Relaxed structures from a DFT study of an adlayer of vtms on Cu(111)

They can include metastable forms and reference structures, such as a clean host or a free molecule. Learned potentials proposed many of the starting structures, and made any amorphous part.

A slab (C5Cu64H12Si), relaxed in rev-vdW-DF2 with the first 32 atoms held:
82
Lattice="10.2041 0 0 -5.102 8.837 0 0 0 25" pbc="T T F"
Cu 1.276 0.736 6
Cu 3.826 0.736 6
Cu 6.378 0.736 6
Cu 8.929 0.736 6
Cu 0 2.946 6
Cu 2.551 2.946 6
Cu 5.102 2.946 6
Cu 7.653 2.946 6
Cu -1.276 5.155 6
Cu 1.275 5.155 6
Cu 3.826 5.155 6
Cu 6.378 5.155 6
Cu -2.551 7.364 6
Cu 0 7.364 6
Cu 2.551 7.364 6
Cu 5.102 7.364 6
Cu 0 0 8.083
Cu 2.551 0 8.083
Cu 5.102 0 8.083
Cu 7.653 0 8.083
Cu -1.276 2.209 8.083
Cu 1.275 2.209 8.083
Cu 3.826 2.209 8.083
Cu 6.378 2.209 8.083
Cu -2.551 4.418 8.083
Cu 0 4.418 8.083
Cu 2.551 4.418 8.083
Cu 5.102 4.418 8.083
Cu -3.827 6.628 8.083
Cu -1.276 6.628 8.083
Cu 1.276 6.628 8.083
Cu 3.826 6.628 8.083
Cu -0.037 1.491 10.14
Cu 2.514 1.489 10.14
Cu 5.069 1.491 10.144
Cu 7.618 1.49 10.14
Cu -1.307 3.707 10.143
Cu 1.239 3.698 10.133
Cu 3.791 3.703 10.145
Cu 6.343 3.702 10.144
Cu -2.582 5.913 10.145
Cu 2.52 5.915 10.139
Cu 5.069 5.913 10.146
Cu -3.861 8.122 10.141
Cu 3.788 8.122 10.143
Cu -0.035 5.932 10.177
Cu -1.288 8.106 10.19
Cu 1.214 8.105 10.193
Cu 1.228 0.764 12.204
Cu 3.774 0.79 12.187
Cu 6.333 0.767 12.19
Cu 8.892 0.761 12.198
Cu -0.041 2.967 12.2
Cu 2.509 2.97 12.206
Cu 5.062 2.978 12.2
Cu 7.611 2.974 12.195
Cu 1.268 5.15 12.161
Cu -1.325 5.173 12.186
Cu 3.792 5.179 12.211
Cu 6.325 5.177 12.204
Cu -2.62 7.394 12.187
Cu 2.519 7.387 12.198
Cu 5.055 7.39 12.212
Cu -0.045 7.401 12.477
H -0.861 5.506 14.368
C -0.831 6.605 14.422
H 3.881 1.485 14.645
H 7.006 1.627 14.555
H 1.27 6.656 14.644
H -1.794 7.08 14.639
C 0.363 7.282 14.646
H 7.985 0.393 15.381
C 7.081 1.016 15.472
C 3.983 1.001 15.633
H 3.073 0.405 15.809
Si 0.445 8.811 15.754
H 7.226 1.706 16.319
H 4.005 1.804 16.387
C 0.56 8.063 17.484
H 1.453 7.428 17.587
H -0.322 7.444 17.708
H 5.725 0.02 18.244

A slab (C5Cu64H12Si), relaxed in rev-vdW-DF2 with the first 32 atoms held:
82
Lattice="10.2041 0 0 -5.102 8.837 0 0 0 25" pbc="T T F"
Cu 1.276 0.736 6
Cu 3.826 0.736 6
Cu 6.378 0.736 6
Cu 8.929 0.736 6
Cu 0 2.946 6
Cu 2.551 2.946 6
Cu 5.102 2.946 6
Cu 7.653 2.946 6
Cu -1.276 5.155 6
Cu 1.275 5.155 6
Cu 3.826 5.155 6
Cu 6.378 5.155 6
Cu -2.551 7.364 6
Cu 0 7.364 6
Cu 2.551 7.364 6
Cu 5.102 7.364 6
Cu 0 0 8.083
Cu 2.551 0 8.083
Cu 5.102 0 8.083
Cu 7.653 0 8.083
Cu -1.276 2.209 8.083
Cu 1.275 2.209 8.083
Cu 3.826 2.209 8.083
Cu 6.378 2.209 8.083
Cu -2.551 4.418 8.083
Cu 0 4.418 8.083
Cu 2.551 4.418 8.083
Cu 5.102 4.418 8.083
Cu -3.827 6.628 8.083
Cu -1.276 6.628 8.083
Cu 1.276 6.628 8.083
Cu 3.826 6.628 8.083
Cu 5.064 1.494 10.14
Cu 7.625 1.493 10.143
Cu -1.315 3.702 10.133
Cu 1.246 3.702 10.14
Cu 3.791 3.7 10.141
Cu 6.34 3.701 10.14
Cu -2.589 5.91 10.14
Cu -0.035 5.91 10.145
Cu 2.518 5.909 10.147
Cu 5.068 5.91 10.141
Cu -1.31 8.122 10.142
Cu 1.242 8.12 10.142
Cu 3.795 8.122 10.144
Cu -0.015 1.483 10.179
Cu 2.487 1.481 10.192
Cu -3.865 8.146 10.185
Cu 3.786 0.758 12.191
Cu 6.335 0.761 12.194
Cu 8.874 0.757 12.188
Cu -0.052 3.018 12.161
Cu 2.509 2.983 12.196
Cu 5.062 2.975 12.198
Cu 7.607 2.976 12.198
Cu -1.32 5.181 12.207
Cu 1.236 5.188 12.212
Cu 3.782 5.176 12.212
Cu 6.333 5.176 12.205
Cu -2.574 7.368 12.185
Cu -0.036 7.388 12.198
Cu 2.499 7.383 12.202
Cu 5.051 7.364 12.185
Cu 1.239 0.756 12.473
C 0.154 0.457 14.413
H 9.383 0.966 14.361
H 4.851 1.046 14.58
C 1.325 1.174 14.639
H 1.217 2.27 14.634
H -1.83 7.18 14.638
H 5.203 8.222 14.632
H 4.209 2.475 15.419
C 4.338 1.384 15.497
C -2.231 7.486 15.62
Si 2.699 0.512 15.757
H -3.188 6.963 15.769
H 5.011 1.181 16.346
H -1.529 7.12 16.387
C 2.073 0.948 17.484
H 1.921 2.033 17.593
H 1.114 0.451 17.695
H 2.798 0.631 18.249

A slab (C5Cu64H12Si), relaxed in rev-vdW-DF2 with the first 32 atoms held:
82
Lattice="10.2041 0 0 -5.102 8.837 0 0 0 25" pbc="T T F"
Cu 1.276 0.736 6
Cu 3.826 0.736 6
Cu 6.378 0.736 6
Cu 8.929 0.736 6
Cu 0 2.946 6
Cu 2.551 2.946 6
Cu 5.102 2.946 6
Cu 7.653 2.946 6
Cu -1.276 5.155 6
Cu 1.275 5.155 6
Cu 3.826 5.155 6
Cu 6.378 5.155 6
Cu -2.551 7.364 6
Cu 0 7.364 6
Cu 2.551 7.364 6
Cu 5.102 7.364 6
Cu 0 0 8.083
Cu 2.551 0 8.083
Cu 5.102 0 8.083
Cu 7.653 0 8.083
Cu -1.276 2.209 8.083
Cu 1.275 2.209 8.083
Cu 3.826 2.209 8.083
Cu 6.378 2.209 8.083
Cu -2.551 4.418 8.083
Cu 0 4.418 8.083
Cu 2.551 4.418 8.083
Cu 5.102 4.418 8.083
Cu -3.827 6.628 8.083
Cu -1.276 6.628 8.083
Cu 1.276 6.628 8.083
Cu 3.826 6.628 8.083
Cu -0.033 1.488 10.136
Cu 2.513 1.497 10.144
Cu 5.066 1.492 10.142
Cu 7.618 1.493 10.148
Cu -1.314 3.704 10.139
Cu 3.79 3.704 10.143
Cu 6.344 3.705 10.145
Cu -2.582 5.913 10.141
Cu 5.067 5.913 10.142
Cu -3.861 8.119 10.14
Cu -1.31 8.116 10.138
Cu 1.241 8.12 10.142
Cu 3.795 8.119 10.142
Cu 1.238 3.722 10.176
Cu -0.01 5.894 10.194
Cu 2.493 5.899 10.187
Cu 1.228 0.758 12.2
Cu 3.782 0.763 12.194
Cu 6.329 0.769 12.202
Cu 8.882 0.76 12.21
Cu -0.081 2.94 12.161
Cu 2.514 2.961 12.186
Cu 5.068 2.967 12.2
Cu 7.599 2.97 12.214
Cu -1.335 5.175 12.198
Cu 3.807 5.188 12.186
Cu 6.336 5.181 12.21
Cu -2.601 7.389 12.194
Cu -0.044 7.397 12.192
Cu 2.514 7.417 12.186
Cu 5.062 7.391 12.207
Cu 1.232 5.189 12.468
H 2.125 3.299 14.347
C 2.05 4.397 14.403
H -0.051 4.354 14.621
H 2.991 4.911 14.626
C 0.827 5.02 14.631
H -0.879 8.116 14.582
H 2.252 8.14 14.665
H -1.784 6.816 15.39
C -0.917 7.489 15.489
C 2.18 7.638 15.645
Si 0.671 6.53 15.758
H 3.119 7.087 15.811
H -1.101 8.158 16.346
H 2.119 8.427 16.412
C 0.6 5.752 17.476
H -0.255 5.064 17.568
H 1.515 5.181 17.692
H 0.49 6.529 18.248

A slab (C5Cu64H12Si), relaxed in rev-vdW-DF2 with the first 32 atoms held:
82
Lattice="10.2041 0 0 -5.102 8.837 0 0 0 25" pbc="T T F"
Cu 1.276 0.736 6
Cu 3.826 0.736 6
Cu 6.378 0.736 6
Cu 8.929 0.736 6
Cu 0 2.946 6
Cu 2.551 2.946 6
Cu 5.102 2.946 6
Cu 7.653 2.946 6
Cu -1.276 5.155 6
Cu 1.275 5.155 6
Cu 3.826 5.155 6
Cu 6.378 5.155 6
Cu -2.551 7.364 6
Cu 0 7.364 6
Cu 2.551 7.364 6
Cu 5.102 7.364 6
Cu 0 0 8.083
Cu 2.551 0 8.083
Cu 5.102 0 8.083
Cu 7.653 0 8.083
Cu -1.276 2.209 8.083
Cu 1.275 2.209 8.083
Cu 3.826 2.209 8.083
Cu 6.378 2.209 8.083
Cu -2.551 4.418 8.083
Cu 0 4.418 8.083
Cu 2.551 4.418 8.083
Cu 5.102 4.418 8.083
Cu -3.827 6.628 8.083
Cu -1.276 6.628 8.083
Cu 1.276 6.628 8.083
Cu 3.826 6.628 8.083
Cu -0.035 1.493 10.146
Cu 2.517 1.492 10.146
Cu 5.072 1.497 10.142
Cu 7.619 1.492 10.142
Cu -1.309 3.703 10.143
Cu 1.242 3.704 10.143
Cu 3.797 3.703 10.144
Cu -0.035 5.915 10.136
Cu 2.514 5.918 10.133
Cu -3.861 8.119 10.144
Cu -1.312 8.119 10.14
Cu 1.241 8.122 10.139
Cu 3.795 8.117 10.144
Cu 6.343 3.726 10.183
Cu -2.61 5.896 10.19
Cu 5.09 5.898 10.185
Cu 1.231 0.769 12.2
Cu 3.786 0.764 12.195
Cu 6.339 0.754 12.199
Cu 8.89 0.757 12.213
Cu -0.034 2.967 12.209
Cu 2.503 2.969 12.207
Cu 5.05 2.964 12.186
Cu 7.634 2.955 12.184
Cu -1.288 5.179 12.185
Cu 1.233 5.183 12.205
Cu 3.742 5.189 12.165
Cu -2.593 7.394 12.19
Cu -0.039 7.394 12.195
Cu 2.506 7.395 12.205
Cu 5.061 7.4 12.201
Cu 6.349 5.18 12.477
H 5.144 3.494 14.365
C 6.072 4.083 14.415
H 6.975 3.5 14.628
C 6.041 5.455 14.644
H -0.744 5.621 14.644
H 5.039 5.912 14.648
H -2.199 8.398 14.551
H -3.76 8.618 15.373
C -2.765 8.154 15.466
C -1.21 5.475 15.634
H -1.262 4.391 15.823
Si -2.888 6.305 15.752
H -2.245 8.63 16.314
H -0.527 5.91 16.382
C 6.61 6.03 17.481
H 5.61 6.48 17.581
H 6.522 4.957 17.709
H -2.942 6.489 18.241

A slab (C5Cu64H12Si), relaxed in rev-vdW-DF2 with the first 32 atoms held:
82
Lattice="10.2041 0 0 -5.102 8.837 0 0 0 25" pbc="T T F"
Cu 1.276 0.736 6
Cu 3.826 0.736 6
Cu 6.378 0.736 6
Cu 8.929 0.736 6
Cu 0 2.946 6
Cu 2.551 2.946 6
Cu 5.102 2.946 6
Cu 7.653 2.946 6
Cu -1.276 5.155 6
Cu 1.275 5.155 6
Cu 3.826 5.155 6
Cu 6.378 5.155 6
Cu -2.551 7.364 6
Cu 0 7.364 6
Cu 2.551 7.364 6
Cu 5.102 7.364 6
Cu 0 0 8.083
Cu 2.551 0 8.083
Cu 5.102 0 8.083
Cu 7.653 0 8.083
Cu -1.276 2.209 8.083
Cu 1.275 2.209 8.083
Cu 3.826 2.209 8.083
Cu 6.378 2.209 8.083
Cu -2.551 4.418 8.083
Cu 0 4.418 8.083
Cu 2.551 4.418 8.083
Cu 5.102 4.418 8.083
Cu -3.827 6.628 8.083
Cu -1.276 6.628 8.083
Cu 1.276 6.628 8.083
Cu 3.826 6.628 8.083
Cu -0.035 1.493 10.141
Cu 7.615 1.493 10.145
Cu -1.31 3.702 10.139
Cu 1.241 3.696 10.141
Cu 3.791 3.699 10.142
Cu 6.35 3.702 10.134
Cu -2.584 5.91 10.138
Cu -0.036 5.915 10.139
Cu 2.516 5.911 10.143
Cu 5.068 5.912 10.147
Cu -3.861 8.119 10.144
Cu 1.24 8.121 10.142
Cu 3.792 8.123 10.145
Cu 2.536 1.479 10.185
Cu 5.045 1.483 10.181
Cu -1.315 8.149 10.19
Cu 1.203 0.747 12.186
Cu 6.343 0.757 12.198
Cu 8.879 0.761 12.213
Cu -0.053 2.972 12.197
Cu 2.504 2.987 12.186
Cu 5.085 3.003 12.163
Cu 7.614 2.971 12.207
Cu -1.318 5.175 12.196
Cu 1.23 5.178 12.194
Cu 3.783 5.187 12.206
Cu 6.335 5.179 12.208
Cu -2.612 7.365 12.185
Cu -0.04 7.386 12.191
Cu 2.512 7.388 12.198
Cu 5.049 7.386 12.212
Cu 3.772 0.751 12.472
C 2.974 1.528 14.416
H 2.914 2.625 14.36
C 4.186 0.886 14.644
H 2.024 1.026 14.63
H 5.075 1.537 14.639
H -2.378 6.613 14.644
H 0.752 6.608 14.58
H 1.667 7.882 15.415
C 0.789 7.222 15.495
C -2.311 7.112 15.627
H -3.245 7.674 15.782
Si -0.789 8.2 15.758
H 0.952 6.539 16.346
H -2.268 6.321 16.393
C 4.38 0.124 17.485
H 5.243 0.8 17.591
H 3.47 0.703 17.699
H -0.628 8.174 18.249

A slab (C10Cu64H24Si2), relaxed in rev-vdW-DF2 with the first 32 atoms held:
100
Lattice="10.2041 0 0 -5.102 8.837 0 0 0 25" pbc="T T F"
Cu 1.276 0.736 6
Cu 3.826 0.736 6
Cu 6.378 0.736 6
Cu 8.929 0.736 6
Cu 0 2.946 6
Cu 2.551 2.946 6
Cu 5.102 2.946 6
Cu 7.653 2.946 6
Cu -1.276 5.155 6
Cu 1.275 5.155 6
Cu 3.826 5.155 6
Cu 6.378 5.155 6
Cu -2.551 7.364 6
Cu 0 7.364 6
Cu 2.551 7.364 6
Cu 5.102 7.364 6
Cu 0 0 8.083
Cu 2.551 0 8.083
Cu 5.102 0 8.083
Cu 7.653 0 8.083
Cu -1.276 2.209 8.083
Cu 1.275 2.209 8.083
Cu 3.826 2.209 8.083
Cu 6.378 2.209 8.083
Cu -2.551 4.418 8.083
Cu 0 4.418 8.083
Cu 2.551 4.418 8.083
Cu 5.102 4.418 8.083
Cu -3.827 6.628 8.083
Cu -1.276 6.628 8.083
Cu 1.276 6.628 8.083
Cu 3.826 6.628 8.083
Cu -0.033 1.495 10.137
Cu 7.612 1.495 10.142
Cu -1.315 3.705 10.135
Cu 1.234 3.706 10.126
Cu 6.346 3.704 10.132
Cu -2.591 5.912 10.131
Cu -0.036 5.918 10.13
Cu -3.86 8.121 10.129
Cu 1.239 8.124 10.133
Cu 3.793 8.124 10.139
Cu 2.538 1.475 10.161
Cu 5.04 1.488 10.184
Cu 3.79 3.727 10.17
Cu 2.536 5.901 10.177
Cu 5.04 5.903 10.189
Cu -1.316 8.151 10.18
Cu 2.478 2.97 12.118
Cu 1.22 0.755 12.179
Cu 6.334 0.768 12.2
Cu 8.883 0.776 12.203
Cu -0.061 2.975 12.195
Cu 5.075 3.003 12.168
Cu 7.612 2.974 12.198
Cu -1.329 5.183 12.188
Cu 1.207 5.178 12.172
Cu 6.336 5.185 12.199
Cu -2.607 7.376 12.175
Cu -0.044 7.39 12.173
Cu 2.508 7.42 12.173
Cu 5.06 7.416 12.181
Cu 3.787 0.759 12.495
Cu 3.78 5.201 12.486
H 1.665 5.146 14.335
H 2.33 2.073 14.389
C 2.662 5.609 14.393
C 2.908 1.146 14.492
H 4.786 2.128 14.563
H -0.209 6.616 14.577
H 2.66 6.684 14.592
H -4.202 7.443 14.631
H 7.431 0.005 14.719
C 4.287 1.152 14.658
H 3.607 3.755 14.684
H 7.279 4.621 14.693
C 3.789 4.836 14.656
H 2.313 0.275 14.777
H 6.516 3.318 15.626
C 6.736 4.397 15.627
H -1.583 6.921 15.65
C -0.488 7.011 15.569
C 5.534 7.244 15.612
C 7.024 0.175 15.73
H 4.634 7.872 15.682
Si 5.17 5.415 15.801
Si 0.061 8.787 15.814
H 7.306 1.2 16.021
H -0.04 6.359 16.337
H -3.973 7.569 16.403
H 2.419 8.322 16.433
H 7.416 4.601 16.471
C 4.611 0.5 17.536
C 4.451 5.107 17.521
H 3.52 0.404 17.65
H 4.878 1.552 17.724
H 4.171 4.05 17.655
H 3.546 5.713 17.682
H 5.18 5.365 18.305
H -0.011 8.725 18.316

A slab (C10Cu64H24Si2), relaxed in rev-vdW-DF2 with the first 32 atoms held:
100
Lattice="10.2041 0 0 -5.102 8.837 0 0 0 25" pbc="T T F"
Cu 1.276 0.736 6
Cu 3.826 0.736 6
Cu 6.378 0.736 6
Cu 8.929 0.736 6
Cu 0 2.946 6
Cu 2.551 2.946 6
Cu 5.102 2.946 6
Cu 7.653 2.946 6
Cu -1.276 5.155 6
Cu 1.275 5.155 6
Cu 3.826 5.155 6
Cu 6.378 5.155 6
Cu -2.551 7.364 6
Cu 0 7.364 6
Cu 2.551 7.364 6
Cu 5.102 7.364 6
Cu 0 0 8.083
Cu 2.551 0 8.083
Cu 5.102 0 8.083
Cu 7.653 0 8.083
Cu -1.276 2.209 8.083
Cu 1.275 2.209 8.083
Cu 3.826 2.209 8.083
Cu 6.378 2.209 8.083
Cu -2.551 4.418 8.083
Cu 0 4.418 8.083
Cu 2.551 4.418 8.083
Cu 5.102 4.418 8.083
Cu -3.827 6.628 8.083
Cu -1.276 6.628 8.083
Cu 1.276 6.628 8.083
Cu 3.826 6.628 8.083
Cu -0.038 1.484 10.123
Cu 2.511 1.497 10.137
Cu 5.064 1.493 10.136
Cu 3.791 3.707 10.13
Cu -2.587 5.914 10.135
Cu 5.066 5.91 10.133
Cu -3.864 8.117 10.137
Cu -1.312 8.116 10.136
Cu 1.238 8.119 10.133
Cu 3.788 8.121 10.134
Cu 7.613 1.524 10.188
Cu -1.335 3.7 10.162
Cu 1.237 3.727 10.157
Cu 6.368 3.693 10.194
Cu -0.009 5.896 10.186
Cu 2.49 5.902 10.178
Cu -0.058 2.945 12.113
Cu 1.228 0.756 12.193
Cu 3.77 0.76 12.191
Cu 6.306 0.753 12.18
Cu 8.877 0.754 12.186
Cu 2.503 2.963 12.169
Cu 5.04 2.967 12.178
Cu -1.332 5.206 12.169
Cu 3.791 5.194 12.171
Cu 6.326 5.195 12.202
Cu -2.609 7.399 12.198
Cu -0.053 7.401 12.197
Cu 2.506 7.415 12.179
Cu 5.053 7.397 12.199
Cu 7.576 2.974 12.507
Cu 1.22 5.194 12.474
H 2.201 3.325 14.331
H -0.793 2.343 14.409
C 2.101 4.42 14.386
C 8.319 2.38 14.513
H 4.399 2.426 14.572
H 0.018 4.305 14.644
H -1.977 4.497 14.589
C 0.862 5.007 14.633
H 3.028 4.957 14.604
C 7.633 3.575 14.679
H 5.075 5.727 14.73
H -1.065 7.936 14.681
H 2.023 8.211 14.653
H 7.86 1.428 14.79
H 5.348 1.374 15.634
C 4.88 2.369 15.564
H -1.833 6.607 15.571
C -1.006 7.334 15.603
C 2.061 7.708 15.635
C 5.412 5.453 15.745
H 3.052 7.239 15.728
Si 6.146 3.727 15.826
Si 0.653 6.479 15.791
H 6.156 6.207 16.05
H 4.091 2.424 16.333
H 4.558 5.535 16.437
H 1.978 8.475 16.423
H -1.184 8.008 16.458
C 0.715 5.683 17.504
C 6.884 3.511 17.552
H -0.066 4.915 17.617
H 7.346 2.518 17.662
H 1.688 5.196 17.676
H 7.659 4.267 17.754
H 6.106 3.614 18.326
H 0.565 6.436 18.294

A slab (C10Cu64H24Si2), relaxed in rev-vdW-DF2 with the first 32 atoms held:
100
Lattice="10.2041 0 0 -5.102 8.837 0 0 0 25" pbc="T T F"
Cu 1.276 0.736 6
Cu 3.826 0.736 6
Cu 6.378 0.736 6
Cu 8.929 0.736 6
Cu 0 2.946 6
Cu 2.551 2.946 6
Cu 5.102 2.946 6
Cu 7.653 2.946 6
Cu -1.276 5.155 6
Cu 1.275 5.155 6
Cu 3.826 5.155 6
Cu 6.378 5.155 6
Cu -2.551 7.364 6
Cu 0 7.364 6
Cu 2.551 7.364 6
Cu 5.102 7.364 6
Cu 0 0 8.083
Cu 2.551 0 8.083
Cu 5.102 0 8.083
Cu 7.653 0 8.083
Cu -1.276 2.209 8.083
Cu 1.275 2.209 8.083
Cu 3.826 2.209 8.083
Cu 6.378 2.209 8.083
Cu -2.551 4.418 8.083
Cu 0 4.418 8.083
Cu 2.551 4.418 8.083
Cu 5.102 4.418 8.083
Cu -3.827 6.628 8.083
Cu -1.276 6.628 8.083
Cu 1.276 6.628 8.083
Cu 3.826 6.628 8.083
Cu -0.029 1.492 10.142
Cu 7.61 1.498 10.14
Cu -1.317 3.701 10.134
Cu 1.236 3.704 10.128
Cu 3.798 3.704 10.134
Cu -0.035 5.918 10.12
Cu 2.518 5.915 10.135
Cu -3.86 8.12 10.139
Cu 1.241 8.123 10.136
Cu 3.797 8.117 10.139
Cu 2.539 1.48 10.179
Cu 5.041 1.476 10.181
Cu 6.34 3.727 10.172
Cu -2.607 5.897 10.168
Cu 5.094 5.895 10.198
Cu -1.314 8.142 10.179
Cu 1.22 0.765 12.184
Cu 6.331 0.753 12.193
Cu 8.883 0.765 12.193
Cu -0.043 2.976 12.194
Cu 2.492 3.014 12.155
Cu 5.033 2.968 12.164
Cu 7.611 2.973 12.18
Cu -1.286 5.191 12.151
Cu 1.227 5.185 12.199
Cu 3.753 5.19 12.19
Cu -2.611 7.374 12.167
Cu -0.026 7.374 12.182
Cu 2.509 7.396 12.193
Cu 5.047 7.393 12.209
Cu 3.79 0.747 12.475
Cu 6.307 5.18 12.493
H 1.78 1.145 14.338
H 7.655 3.558 14.317
C 2.688 0.527 14.392
C 6.671 4.049 14.383
H 5.836 3.374 14.592
H -2.591 8.303 14.587
H 7.348 0.487 14.678
C 3.932 1.091 14.66
H 3.951 2.19 14.673
C 6.567 5.409 14.67
H 3.084 5.628 14.674
H -2.683 5.955 14.679
H 0.052 6.799 14.719
H 4.833 8.342 14.976
H 3.596 4.165 15.55
C 3.563 5.265 15.599
C 6.92 0.729 15.666
C -0.151 7.191 15.731
Si 5.127 0.221 15.832
H 7.064 1.804 15.849
Si 5.254 6.029 15.874
C 5.138 7.899 15.938
H -1.156 6.857 16.034
H -4.11 8.35 16.244
H 7.506 0.187 16.425
H 2.904 5.534 16.443
H 0.571 6.717 16.416
H 4.39 8.186 16.693
C 4.536 0.792 17.535
H 4.582 1.888 17.627
H 5.958 4.341 17.588
C 5.902 5.441 17.55
H 3.494 0.484 17.718
H -3.293 5.833 17.751
H 5.164 0.362 18.331
H 5.242 5.776 18.367

A slab (C10Cu64H24Si2), relaxed in rev-vdW-DF2 with the first 32 atoms held:
100
Lattice="10.2041 0 0 -5.102 8.837 0 0 0 25" pbc="T T F"
Cu 1.276 0.736 6
Cu 3.826 0.736 6
Cu 6.378 0.736 6
Cu 8.929 0.736 6
Cu 0 2.946 6
Cu 2.551 2.946 6
Cu 5.102 2.946 6
Cu 7.653 2.946 6
Cu -1.276 5.155 6
Cu 1.275 5.155 6
Cu 3.826 5.155 6
Cu 6.378 5.155 6
Cu -2.551 7.364 6
Cu 0 7.364 6
Cu 2.551 7.364 6
Cu 5.102 7.364 6
Cu 0 0 8.083
Cu 2.551 0 8.083
Cu 5.102 0 8.083
Cu 7.653 0 8.083
Cu -1.276 2.209 8.083
Cu 1.275 2.209 8.083
Cu 3.826 2.209 8.083
Cu 6.378 2.209 8.083
Cu -2.551 4.418 8.083
Cu 0 4.418 8.083
Cu 2.551 4.418 8.083
Cu 5.102 4.418 8.083
Cu -3.827 6.628 8.083
Cu -1.276 6.628 8.083
Cu 1.276 6.628 8.083
Cu 3.826 6.628 8.083
Cu -0.036 1.486 10.124
Cu 2.512 1.499 10.137
Cu 5.065 1.495 10.136
Cu 3.793 3.709 10.13
Cu -2.585 5.916 10.135
Cu 5.068 5.912 10.133
Cu -3.862 8.118 10.136
Cu -1.311 8.118 10.136
Cu 1.24 8.121 10.133
Cu 3.79 8.123 10.133
Cu 7.614 1.526 10.188
Cu -1.333 3.702 10.162
Cu 1.239 3.728 10.158
Cu 6.369 3.695 10.193
Cu -0.007 5.898 10.186
Cu 2.492 5.904 10.178
Cu -0.053 2.948 12.114
Cu 1.231 0.758 12.194
Cu 3.773 0.763 12.193
Cu 6.309 0.757 12.181
Cu 8.88 0.758 12.185
Cu 2.506 2.965 12.17
Cu 5.043 2.969 12.178
Cu -1.327 5.21 12.169
Cu 3.794 5.196 12.17
Cu 6.328 5.198 12.2
Cu -2.607 7.402 12.198
Cu -0.05 7.405 12.197
Cu 2.509 7.419 12.177
Cu 5.055 7.401 12.197
Cu 7.581 2.979 12.505
Cu 1.225 5.199 12.475
H 2.227 3.338 14.333
H -0.783 2.357 14.404
C 2.128 4.433 14.386
C 8.33 2.405 14.512
H 4.433 2.457 14.586
H -1.945 4.523 14.572
C 0.891 5.021 14.639
H 3.056 4.971 14.595
H 2.043 8.236 14.639
C 7.657 3.608 14.672
H 0.047 4.32 14.659
H 5.094 5.766 14.707
H -1.04 7.941 14.681
H 7.864 1.459 14.799
C 4.907 2.421 15.582
H -1.797 6.626 15.601
C -0.97 7.352 15.612
C 2.094 7.732 15.62
H 5.371 1.427 15.678
C 5.443 5.507 15.722
H 3.088 7.268 15.704
Si 6.174 3.782 15.822
Si 0.691 6.5 15.792
H 6.19 6.264 16.007
H 4.113 2.496 16.344
H 4.597 5.6 16.422
H 2.014 8.498 16.41
H -1.137 8.039 16.459
C 6.919 3.592 17.548
C 0.769 5.713 17.509
H -0.006 4.941 17.631
H 7.381 2.6 17.674
H -2.508 4.35 17.733
H 1.746 5.234 17.677
H 6.145 3.71 18.323
H 0.619 6.47 18.295

A slab (C15Cu64H36Si3), relaxed in rev-vdW-DF2 with the first 32 atoms held:
118
Lattice="10.2041 0 0 -5.102 8.837 0 0 0 25" pbc="T T F"
Cu 1.276 0.736 6
Cu 3.826 0.736 6
Cu 6.378 0.736 6
Cu 8.929 0.736 6
Cu 0 2.946 6
Cu 2.551 2.946 6
Cu 5.102 2.946 6
Cu 7.653 2.946 6
Cu -1.276 5.155 6
Cu 1.275 5.155 6
Cu 3.826 5.155 6
Cu 6.378 5.155 6
Cu -2.551 7.364 6
Cu 0 7.364 6
Cu 2.551 7.364 6
Cu 5.102 7.364 6
Cu 0 0 8.083
Cu 2.551 0 8.083
Cu 5.102 0 8.083
Cu 7.653 0 8.083
Cu -1.276 2.209 8.083
Cu 1.275 2.209 8.083
Cu 3.826 2.209 8.083
Cu 6.378 2.209 8.083
Cu -2.551 4.418 8.083
Cu 0 4.418 8.083
Cu 2.551 4.418 8.083
Cu 5.102 4.418 8.083
Cu -3.827 6.628 8.083
Cu -1.276 6.628 8.083
Cu 1.276 6.628 8.083
Cu 3.826 6.628 8.083
Cu -0.036 1.491 10.128
Cu 2.519 1.494 10.135
Cu 5.065 1.493 10.136
Cu 1.244 3.707 10.124
Cu 3.798 3.708 10.133
Cu -0.039 5.911 10.131
Cu 2.516 5.915 10.134
Cu 5.073 5.91 10.136
Cu 1.243 8.124 10.121
Cu 3.792 8.127 10.13
Cu 7.611 1.521 10.173
Cu -1.34 3.695 10.169
Cu 6.366 3.69 10.19
Cu -2.591 5.94 10.178
Cu -3.838 8.106 10.191
Cu -1.335 8.112 10.181
Cu -0.018 2.991 12.141
Cu 6.302 0.74 12.173
Cu 1.236 0.777 12.181
Cu 3.778 0.78 12.196
Cu 8.882 0.761 12.168
Cu 2.504 2.985 12.183
Cu 5.034 2.968 12.188
Cu -1.316 5.193 12.165
Cu 1.233 5.183 12.193
Cu 3.775 5.189 12.185
Cu 6.324 5.184 12.188
Cu -0.016 7.389 12.159
Cu 2.504 7.389 12.187
Cu 5.03 7.391 12.183
Cu 7.577 2.951 12.484
Cu -2.611 7.42 12.501
H -0.84 1.899 14.336
C 8.275 1.972 14.425
H -1.384 6.053 14.445
C -2.315 6.625 14.536
H 7.756 1.029 14.617
H 1.362 2.212 14.553
H 4.078 3.742 14.613
C 7.659 3.189 14.693
H -1.872 4.055 14.705
H 1.074 6.423 14.684
C -2.285 7.996 14.722
H 4.567 8.139 14.665
H -1.29 8.458 14.656
H -3.208 6.043 14.779
H 4.961 5.245 14.894
H 5.352 0.987 15.262
C 4.694 4.281 15.354
C 1.593 1.908 15.589
C 1.376 6.422 15.74
C 4.958 8.149 15.698
Si 1.578 0.048 15.831
H 2.585 2.322 15.827
Si 6.181 3.258 15.867
H 2.183 7.12 15.991
H 4.946 7.113 16.07
C 5.622 1.496 16.203
H 4.052 4.49 16.228
H 0.863 2.392 16.259
H 0.026 4.935 16.312
H 4.26 8.73 16.324
H 6.402 0.897 16.699
C 0.823 5.614 16.654
H 4.733 1.493 16.853
H 7.297 5.031 17.245
C 6.915 4.014 17.435
C -2.909 8.527 17.583
H -1.861 8.834 17.72
H 7.754 3.408 17.812
H -2.973 7.451 17.807
H 6.157 4.083 18.232
H 3.607 6.542 18.183
H 1.583 0.23 18.325
H 2.752 3.52 18.316
Si 1.312 5.569 18.461
H 2.412 7.819 18.506
H 1.084 3.09 18.748
C 2.709 6.792 18.769
C 1.883 3.83 18.916
H -1.021 5.331 19.328
H -0.53 7.037 19.295
C -0.181 6.017 19.516
H 2.994 6.789 19.833
H 2.167 3.777 19.979
H 0.061 5.965 20.589
